Relaxed surfaces of ZnFe2Se4O16 (P-1)

Miller indices refer to the conventional cell with roughly a = 8.6 Å, b = 8.6 Å, c = 17.4 Å, alpha = 79.9°, beta = 96.0°, gamma = 120.0°. A slab's termination, or an adsorbate's site, needn't be the most stable one. Unless it was free, the lattice is the bulk crystal's, which may come from another functional.

A (001) slab with H added as an adsorbate (Fe6HO48Se12Zn3, net moment 9 μB), relaxed in r2SCAN+U with the first 22 atoms held:
70
Lattice="8.5946 0 0 4.2949 7.4491 0 0 0 29.4658" pbc="T T F"
O 4.623 1.971 6.105
O 8.422 6.094 6.054
O 11.572 7.382 6.092
Zn 5.346 0.164 6.336
Se 7.939 0.086 7.605
O 0.66 1.073 7.586
Se 4.157 2.498 7.607
O 2.642 3.138 7.573
O 8.453 3.823 7.57
Se 8.244 5.454 7.575
O 5.268 3.574 8.143
O 6.776 5.889 8.152
O 4.001 6.037 8.157
O 6.708 0.788 8.448
O 9.475 6.216 8.373
O 4.156 1.102 8.481
Fe 9.649 2.683 8.774
Fe 5.348 5.168 9.408
Fe 5.348 0.205 9.873
O 2.288 1.814 10.036
O 8.249 2.064 10.007
O 9.8 4.241 9.961
O 6.738 4.272 10.502
O 3.87 4.409 10.484
O 5.428 6.838 10.47
O 5.785 1.798 10.948
Se 2.235 0.495 11.02
Se 7.145 2.751 11.015
Se 10.946 4.816 10.994
O 10.8 6.471 10.954
O 8.036 7.244 10.955
O 1.833 0.964 12.515
O 7.759 2.812 12.508
O 10.713 4.222 12.479
Zn 9.664 2.714 13.484
O 8.736 4.466 14.347
O 3.016 2.534 14.434
O 8.655 1.226 14.563
Se 3.558 2.74 15.946
Se 8.392 4.886 15.871
O 4.946 3.675 16.016
O 6.928 5.687 16.026
Se 8.367 0.665 16.051
O 4.16 6.443 16.094
O 9.539 6.01 16.349
O 6.804 1.066 16.474
O 3.971 1.252 16.594
O 8.367 3.592 16.846
O 2.436 3.474 16.863
O 0.861 1.182 17.143
Fe 5.334 5.265 17.094
Fe 5.349 0.145 17.388
Fe 9.66 2.842 18.282
O 6.59 4.327 18.462
O 4.02 4.662 18.611
O 11.054 6.883 18.662
O 5.629 6.686 18.776
O 8.341 6.94 18.806
O 5.394 1.921 19.058
H 4.473 2.236 19.221
O 2.582 1.666 19.393
Se 11.365 5.441 19.382
Se 2.636 0.029 19.452
Se 6.569 3.129 19.549
O 10.061 4.47 19.513
O 7.961 2.32 19.634
Zn 5.328 5.607 20.698
O 3.412 5.757 20.886
O 5.983 3.742 20.962
O 6.783 6.905 21.009

A (001) slab with H added as an adsorbate (Fe6HO48Se12Zn3, net moment 11 μB), relaxed in r2SCAN+U with the first 22 atoms held:
70
Lattice="8.5946 0 0 4.2949 7.4491 0 0 0 29.4658" pbc="T T F"
O 4.623 1.971 6.105
O 8.422 6.094 6.054
O 11.572 7.382 6.092
Zn 5.346 0.164 6.336
Se 7.939 0.086 7.605
O 0.66 1.073 7.586
Se 4.157 2.498 7.607
O 2.642 3.138 7.573
O 8.453 3.823 7.57
Se 8.244 5.454 7.575
O 5.268 3.574 8.143
O 6.776 5.889 8.152
O 4.001 6.037 8.157
O 6.708 0.788 8.448
O 9.475 6.216 8.373
O 4.156 1.102 8.481
Fe 9.649 2.683 8.774
Fe 5.348 5.168 9.408
Fe 5.348 0.205 9.873
O 2.288 1.814 10.036
O 8.249 2.064 10.007
O 9.8 4.241 9.961
O 6.736 4.267 10.523
O 3.867 4.409 10.5
O 5.427 6.837 10.467
O 10.812 6.483 10.933
Se 2.237 0.492 11.015
O 5.79 1.793 10.958
Se 7.151 2.745 11.029
Se 10.94 4.828 10.994
O 8.036 7.238 10.95
O 1.839 0.956 12.512
O 7.773 2.784 12.522
O 10.657 4.274 12.483
Zn 9.692 2.687 13.488
O 3.078 2.676 14.316
O 8.764 4.244 14.534
O 8.916 1.122 14.687
Se 3.663 2.528 15.814
Se 8.409 0.497 16.085
O 5.002 3.49 16.055
Se 8.513 4.72 16.061
O 4.268 6.283 16.094
O 3.996 0.98 16.209
O 7.026 5.467 16.215
O 6.872 0.905 16.44
O 9.675 5.738 16.591
O 2.518 3.147 16.85
O 8.462 3.372 17.038
Fe 5.364 5.081 17.158
O 0.825 0.932 17.34
Fe 5.3 0.106 17.538
Fe 9.858 2.625 18.142
O 6.572 4.053 18.534
O 3.936 4.505 18.51
O 5.513 6.388 18.929
O 8.163 6.837 18.922
O 5.138 1.739 18.962
O 11.017 6.771 18.965
O 10.048 4.23 19.388
Se 11.361 5.23 19.419
H 7.539 0.965 19.452
O 2.181 1.474 19.546
Se 6.234 2.793 19.492
O 7.748 1.92 19.624
Se 6.762 7.295 19.585
Zn 5.336 5.297 20.824
O 5.926 3.418 20.987
O 3.397 5.3 20.957
O 6.622 6.753 21.159

A (001) slab with H added as an adsorbate (Fe6HO48Se12Zn3, net moment 9 μB), relaxed in r2SCAN+U with the first 22 atoms held:
70
Lattice="8.5946 0 0 4.2949 7.4491 0 0 0 29.4658" pbc="T T F"
O 4.623 1.971 6.105
O 8.422 6.094 6.054
O 11.572 7.382 6.092
Zn 5.346 0.164 6.336
Se 7.939 0.086 7.605
O 0.66 1.073 7.586
Se 4.157 2.498 7.607
O 2.642 3.138 7.573
O 8.453 3.823 7.57
Se 8.244 5.454 7.575
O 5.268 3.574 8.143
O 6.776 5.889 8.152
O 4.001 6.037 8.157
O 6.708 0.788 8.448
O 9.475 6.216 8.373
O 4.156 1.102 8.481
Fe 9.649 2.683 8.774
Fe 5.348 5.168 9.408
Fe 5.348 0.205 9.873
O 2.288 1.814 10.036
O 8.249 2.064 10.007
O 9.8 4.241 9.961
O 6.738 4.271 10.511
O 3.868 4.408 10.488
O 5.427 6.837 10.46
O 10.806 6.477 10.942
Se 2.231 0.493 11.017
O 5.794 1.794 10.96
Se 7.152 2.751 11.024
Se 10.945 4.822 10.992
O 8.034 7.246 10.958
O 1.811 0.951 12.51
O 7.775 2.815 12.515
O 10.691 4.249 12.481
Zn 9.678 2.7 13.489
O 3.043 2.541 14.337
O 8.792 4.404 14.444
O 8.677 1.193 14.609
Se 3.568 2.634 15.867
O 4.958 3.555 16.015
Se 8.434 4.803 15.97
O 4.165 6.344 16.047
Se 8.354 0.566 16.062
O 6.953 5.573 16.1
O 3.94 1.092 16.395
O 6.788 0.952 16.483
O 9.561 5.913 16.506
O 2.437 3.33 16.801
O 8.403 3.493 16.931
Fe 5.311 5.165 17.084
O 0.797 1.033 17.226
Fe 5.277 0.147 17.437
Fe 9.759 2.746 18.271
O 6.534 4.111 18.47
O 3.924 4.606 18.514
O 5.564 6.481 18.827
O 8.218 6.872 18.77
O 11.026 6.898 18.813
O 5.169 1.741 18.865
H 7.57 1.042 19.374
Se 6.22 2.839 19.412
Se 11.351 5.377 19.396
O 10.029 4.426 19.484
Se 6.834 7.342 19.504
O 2.293 1.501 19.565
O 7.748 1.999 19.576
Zn 5.361 5.354 20.704
O 5.835 3.432 20.897
O 3.444 5.592 20.897
O 6.772 6.679 21.036

A (001) slab with H added as an adsorbate (Fe6HO48Se12Zn3, net moment 9 μB), relaxed in r2SCAN+U with the first 22 atoms held:
70
Lattice="8.5946 0 0 4.2949 7.4491 0 0 0 29.4658" pbc="T T F"
O 4.623 1.971 6.105
O 8.422 6.094 6.054
O 11.572 7.382 6.092
Zn 5.346 0.164 6.336
Se 7.939 0.086 7.605
O 0.66 1.073 7.586
Se 4.157 2.498 7.607
O 2.642 3.138 7.573
O 8.453 3.823 7.57
Se 8.244 5.454 7.575
O 5.268 3.574 8.143
O 6.776 5.889 8.152
O 4.001 6.037 8.157
O 6.708 0.788 8.448
O 9.475 6.216 8.373
O 4.156 1.102 8.481
Fe 9.649 2.683 8.774
Fe 5.348 5.168 9.408
Fe 5.348 0.205 9.873
O 2.288 1.814 10.036
O 8.249 2.064 10.007
O 9.8 4.241 9.961
O 6.737 4.274 10.502
O 3.867 4.412 10.497
O 5.424 6.84 10.456
O 10.799 6.475 10.949
Se 2.233 0.49 11.013
O 5.797 1.796 10.962
Se 7.153 2.757 11.02
Se 10.94 4.819 11
O 8.035 7.239 10.951
O 1.827 0.94 12.512
O 7.78 2.842 12.507
O 10.678 4.239 12.485
Zn 9.671 2.668 13.484
O 2.94 2.555 14.416
O 8.718 4.481 14.429
O 8.571 1.265 14.567
Se 3.475 2.78 15.934
Se 8.384 5.135 15.853
O 4.839 3.749 15.962
O 6.857 5.741 16.047
Se 8.307 0.71 16.066
O 4.072 6.49 16.091
O 9.506 6.256 16.268
O 6.786 1.177 16.549
O 3.908 1.303 16.558
O 2.327 3.51 16.826
O 8.407 3.867 17.006
O 0.839 1.235 17.115
Fe 5.192 5.286 17.13
Fe 5.297 0.352 17.56
H 7.524 3.968 17.594
Fe 9.705 2.797 18.362
O 6.465 4.093 18.354
O 3.938 4.621 18.585
O 5.546 6.575 18.728
O 10.998 6.841 18.679
O 8.215 6.871 18.702
O 5.327 1.743 19.038
Se 11.32 5.413 19.405
Se 6.835 7.37 19.447
O 2.366 1.528 19.514
Se 6.446 2.845 19.493
O 7.958 2.263 19.584
O 10.021 4.437 19.556
Zn 5.305 5.394 20.686
O 5.931 3.566 20.884
O 3.407 5.708 20.892
O 6.758 6.676 20.955

A (001) slab with H added as an adsorbate (Fe6HO48Se12Zn3, net moment 9 μB), relaxed in r2SCAN+U with the first 22 atoms held:
70
Lattice="8.5946 0 0 4.2949 7.4491 0 0 0 29.4658" pbc="T T F"
O 4.623 1.971 6.105
O 8.422 6.094 6.054
O 11.572 7.382 6.092
Zn 5.346 0.164 6.336
Se 7.939 0.086 7.605
O 0.66 1.073 7.586
Se 4.157 2.498 7.607
O 2.642 3.138 7.573
O 8.453 3.823 7.57
Se 8.244 5.454 7.575
O 5.268 3.574 8.143
O 6.776 5.889 8.152
O 4.001 6.037 8.157
O 6.708 0.788 8.448
O 9.475 6.216 8.373
O 4.156 1.102 8.481
Fe 9.649 2.683 8.774
Fe 5.348 5.168 9.408
Fe 5.348 0.205 9.873
O 2.288 1.814 10.036
O 8.249 2.064 10.007
O 9.8 4.241 9.961
O 6.742 4.274 10.504
O 3.872 4.406 10.466
O 5.426 6.838 10.453
Se 2.225 0.493 11.018
O 5.801 1.793 10.969
Se 7.153 2.757 11.022
Se 10.952 4.812 10.99
O 10.799 6.467 10.951
O 8.033 7.254 10.965
O 1.787 0.944 12.507
O 7.77 2.851 12.516
O 10.738 4.2 12.466
Zn 9.634 2.695 13.477
O 2.803 2.454 14.496
O 9.078 4.426 14.513
O 8.61 1.336 14.701
O 4.087 6.327 15.833
Se 3.565 2.463 15.914
O 4.932 3.354 15.876
O 7.012 5.491 15.891
Se 8.316 0.498 16.045
Se 8.498 4.812 15.969
O 3.946 0.892 16.295
O 6.8 0.903 16.582
O 9.557 5.858 16.717
O 8.409 3.449 16.925
Fe 5.302 5.084 16.882
O 2.621 3.088 17.139
O 0.796 0.848 17.295
Fe 5.266 0.177 17.528
Fe 9.629 2.605 18.176
O 5.276 1.897 18.643
O 6.426 4.39 18.576
O 3.986 5.19 18.565
O 7.837 7.062 18.722
O 10.593 6.93 19.142
Se 6.423 2.895 19.289
O 9.991 4.315 19.268
O 7.921 2.249 19.377
Se 11.179 5.429 19.446
O 2.079 1.718 19.701
Se 2.844 0.311 20.008
Zn 5.174 5.131 20.372
O 5.799 3.27 20.797
O 6.194 6.712 20.834
H 4.471 1.529 20.968
O 3.247 5.365 20.96
O 4.003 0.704 21.22

A (001) slab with H added as an adsorbate (Fe6HO48Se12Zn3, net moment 9 μB), relaxed in r2SCAN+U with the first 22 atoms held:
70
Lattice="8.5946 0 0 4.2949 7.4491 0 0 0 29.4658" pbc="T T F"
O 4.623 1.971 6.105
O 8.422 6.094 6.054
O 11.572 7.382 6.092
Zn 5.346 0.164 6.336
Se 7.939 0.086 7.605
O 0.66 1.073 7.586
Se 4.157 2.498 7.607
O 2.642 3.138 7.573
O 8.453 3.823 7.57
Se 8.244 5.454 7.575
O 5.268 3.574 8.143
O 6.776 5.889 8.152
O 4.001 6.037 8.157
O 6.708 0.788 8.448
O 9.475 6.216 8.373
O 4.156 1.102 8.481
Fe 9.649 2.683 8.774
Fe 5.348 5.168 9.408
Fe 5.348 0.205 9.873
O 2.288 1.814 10.036
O 8.249 2.064 10.007
O 9.8 4.241 9.961
O 6.738 4.275 10.495
O 3.867 4.411 10.497
O 5.424 6.84 10.456
Se 2.232 0.49 11.014
O 5.8 1.797 10.966
Se 7.153 2.76 11.018
Se 10.94 4.819 10.999
O 10.797 6.474 10.951
O 8.035 7.241 10.952
O 1.821 0.94 12.511
O 7.78 2.861 12.505
O 10.683 4.235 12.484
Zn 9.662 2.678 13.479
O 2.923 2.552 14.422
O 8.736 4.541 14.423
O 8.546 1.299 14.556
Se 3.477 2.818 15.925
O 4.827 3.802 15.917
Se 8.398 5.178 15.854
Se 8.321 0.744 16.063
O 6.868 5.778 16.05
O 4.066 6.521 16.088
O 9.514 6.294 16.293
O 6.809 1.23 16.567
O 3.924 1.362 16.585
O 2.352 3.57 16.829
O 8.431 3.891 16.987
O 0.894 1.252 17.074
Fe 5.19 5.321 17.117
Fe 5.322 0.405 17.571
H 7.531 3.973 17.552
Fe 9.763 2.818 18.35
O 6.453 4.106 18.281
O 3.946 4.68 18.582
O 5.575 6.612 18.745
O 8.232 6.947 18.728
O 11.022 6.91 18.686
O 5.329 1.793 19.065
Se 11.325 5.471 19.405
O 2.358 1.601 19.526
O 7.968 2.323 19.523
Se 6.458 2.906 19.466
O 10.015 4.512 19.533
Se 6.847 7.437 19.459
Zn 5.313 5.472 20.681
O 5.985 3.659 20.854
O 3.417 5.759 20.893
O 6.757 6.778 20.979

A (001) slab with H added as an adsorbate (Fe6HO48Se12Zn3, net moment 11 μB), relaxed in r2SCAN+U with the first 22 atoms held:
70
Lattice="8.5946 0 0 4.2949 7.4491 0 0 0 29.4658" pbc="T T F"
O 4.623 1.971 6.105
O 8.422 6.094 6.054
O 11.572 7.382 6.092
Zn 5.346 0.164 6.336
Se 7.939 0.086 7.605
O 0.66 1.073 7.586
Se 4.157 2.498 7.607
O 2.642 3.138 7.573
O 8.453 3.823 7.57
Se 8.244 5.454 7.575
O 5.268 3.574 8.143
O 6.776 5.889 8.152
O 4.001 6.037 8.157
O 6.708 0.788 8.448
O 9.475 6.216 8.373
O 4.156 1.102 8.481
Fe 9.649 2.683 8.774
Fe 5.348 5.168 9.408
Fe 5.348 0.205 9.873
O 2.288 1.814 10.036
O 8.249 2.064 10.007
O 9.8 4.241 9.961
O 6.739 4.274 10.504
O 3.867 4.411 10.496
O 5.427 6.839 10.465
O 10.801 6.476 10.948
O 8.037 7.238 10.948
Se 2.237 0.492 11.016
O 5.792 1.798 10.958
Se 7.15 2.754 11.019
Se 10.941 4.821 10.998
O 1.845 0.953 12.515
O 7.77 2.827 12.51
O 10.679 4.242 12.484
Zn 9.655 2.691 13.481
O 2.881 2.617 14.476
O 8.699 4.419 14.456
O 8.678 1.245 14.587
O 4.807 3.823 15.926
Se 8.464 5.143 15.87
Se 3.507 2.783 15.961
Se 8.368 0.747 16.096
O 6.926 5.712 16.104
O 9.58 6.255 16.233
O 4.136 6.529 16.164
O 3.936 1.345 16.595
O 6.928 1.298 16.635
O 2.396 3.534 16.942
O 0.974 1.24 17.128
O 8.513 3.871 17.062
Fe 5.248 5.293 17.156
H 7.565 3.913 17.564
Fe 5.382 0.367 17.669
O 6.475 4.009 18.238
Fe 9.799 2.773 18.298
O 4.05 4.582 18.638
O 5.594 6.568 18.808
O 11.099 6.796 18.816
O 8.249 6.889 18.883
O 5.498 1.732 19.327
O 2.371 1.621 19.422
O 8.14 2.4 19.463
Se 6.579 2.917 19.513
O 10.114 4.341 19.52
Se 11.418 5.348 19.458
Se 6.853 7.431 19.504
Zn 5.369 5.48 20.784
O 6.294 3.779 20.89
O 3.454 5.526 20.988
O 6.645 6.95 21.081

A (001) slab with H added as an adsorbate (Fe6HO48Se12Zn3, net moment 9 μB), relaxed in r2SCAN+U with the first 22 atoms held:
70
Lattice="8.5946 0 0 4.2949 7.4491 0 0 0 29.4658" pbc="T T F"
O 4.623 1.971 6.105
O 8.422 6.094 6.054
O 11.572 7.382 6.092
Zn 5.346 0.164 6.336
Se 7.939 0.086 7.605
O 0.66 1.073 7.586
Se 4.157 2.498 7.607
O 2.642 3.138 7.573
O 8.453 3.823 7.57
Se 8.244 5.454 7.575
O 5.268 3.574 8.143
O 6.776 5.889 8.152
O 4.001 6.037 8.157
O 6.708 0.788 8.448
O 9.475 6.216 8.373
O 4.156 1.102 8.481
Fe 9.649 2.683 8.774
Fe 5.348 5.168 9.408
Fe 5.348 0.205 9.873
O 2.288 1.814 10.036
O 8.249 2.064 10.007
O 9.8 4.241 9.961
O 6.741 4.271 10.5
O 3.875 4.403 10.46
O 5.426 6.838 10.456
O 10.801 6.464 10.949
Se 2.226 0.494 11.02
O 5.801 1.791 10.97
Se 7.153 2.757 11.02
Se 10.956 4.809 10.987
O 8.035 7.255 10.969
O 1.788 0.948 12.508
O 7.768 2.856 12.515
O 10.747 4.192 12.463
Zn 9.618 2.7 13.473
O 2.735 2.437 14.546
O 9.104 4.445 14.5
O 8.568 1.354 14.698
O 4.884 3.402 15.832
O 4.158 6.341 15.79
Se 3.553 2.454 15.93
O 7.076 5.541 15.928
Se 8.33 0.505 16.045
Se 8.538 4.823 15.964
O 3.996 0.889 16.253
O 6.821 0.867 16.619
O 9.62 5.842 16.725
Fe 5.311 5.092 16.839
O 8.434 3.45 16.906
O 2.654 3.035 17.211
O 0.818 0.852 17.281
Fe 5.26 0.161 17.536
Fe 9.62 2.608 18.19
O 6.387 4.415 18.516
O 5.246 1.919 18.604
O 3.926 5.233 18.58
O 7.789 7.103 18.684
Se 6.386 2.925 19.245
O 10.509 6.926 19.197
O 7.88 2.273 19.347
O 9.949 4.304 19.295
Se 11.128 5.431 19.477
O 1.988 1.683 19.746
Se 2.82 0.306 20.008
Zn 5.118 5.165 20.353
O 5.762 3.308 20.746
H 4.46 1.541 20.918
O 6.241 6.659 20.851
O 3.203 5.367 20.989
O 3.997 0.722 21.194

A (001) slab with H added as an adsorbate (Fe6HO48Se12Zn3, net moment 9 μB), relaxed in r2SCAN+U with the first 22 atoms held:
70
Lattice="8.5946 0 0 4.2949 7.4491 0 0 0 29.4658" pbc="T T F"
O 4.623 1.971 6.105
O 8.422 6.094 6.054
O 11.572 7.382 6.092
Zn 5.346 0.164 6.336
Se 7.939 0.086 7.605
O 0.66 1.073 7.586
Se 4.157 2.498 7.607
O 2.642 3.138 7.573
O 8.453 3.823 7.57
Se 8.244 5.454 7.575
O 5.268 3.574 8.143
O 6.776 5.889 8.152
O 4.001 6.037 8.157
O 6.708 0.788 8.448
O 9.475 6.216 8.373
O 4.156 1.102 8.481
Fe 9.649 2.683 8.774
Fe 5.348 5.168 9.408
Fe 5.348 0.205 9.873
O 2.288 1.814 10.036
O 8.249 2.064 10.007
O 9.8 4.241 9.961
O 6.74 4.274 10.48
O 3.872 4.406 10.471
O 5.423 6.84 10.451
Se 2.224 0.493 11.018
O 5.808 1.793 10.974
Se 7.155 2.766 11.015
Se 10.951 4.804 10.995
O 10.788 6.458 10.964
O 8.034 7.256 10.968
O 1.78 0.941 12.506
O 7.784 2.903 12.498
O 10.745 4.181 12.472
Zn 9.647 2.698 13.482
O 8.993 4.552 14.445
O 8.424 1.475 14.616
O 2.776 2.328 14.554
O 4.778 3.709 15.772
Se 8.505 5.174 15.842
O 6.999 5.769 15.943
O 4.044 6.571 15.948
Se 3.506 2.702 15.952
Se 8.266 0.752 16.053
O 9.627 6.225 16.424
O 6.808 1.232 16.701
O 3.954 1.284 16.693
O 2.426 3.465 16.965
O 8.478 3.838 16.971
O 0.864 1.221 17.106
Fe 5.165 5.307 17.061
H 7.523 3.895 17.461
Fe 5.354 0.335 17.68
O 6.433 3.992 18.157
Fe 9.755 2.761 18.263
O 4.006 4.578 18.734
O 5.585 6.585 18.786
O 11.032 6.784 18.77
O 8.253 6.951 18.886
O 5.462 1.713 19.223
O 2.333 1.63 19.413
O 8.092 2.379 19.426
Se 6.539 2.92 19.427
O 10.012 4.359 19.485
Se 11.342 5.335 19.468
Se 6.812 7.441 19.5
Zn 5.275 5.468 20.653
O 6.192 3.745 20.807
O 3.345 5.611 20.997
O 6.636 6.91 21.058
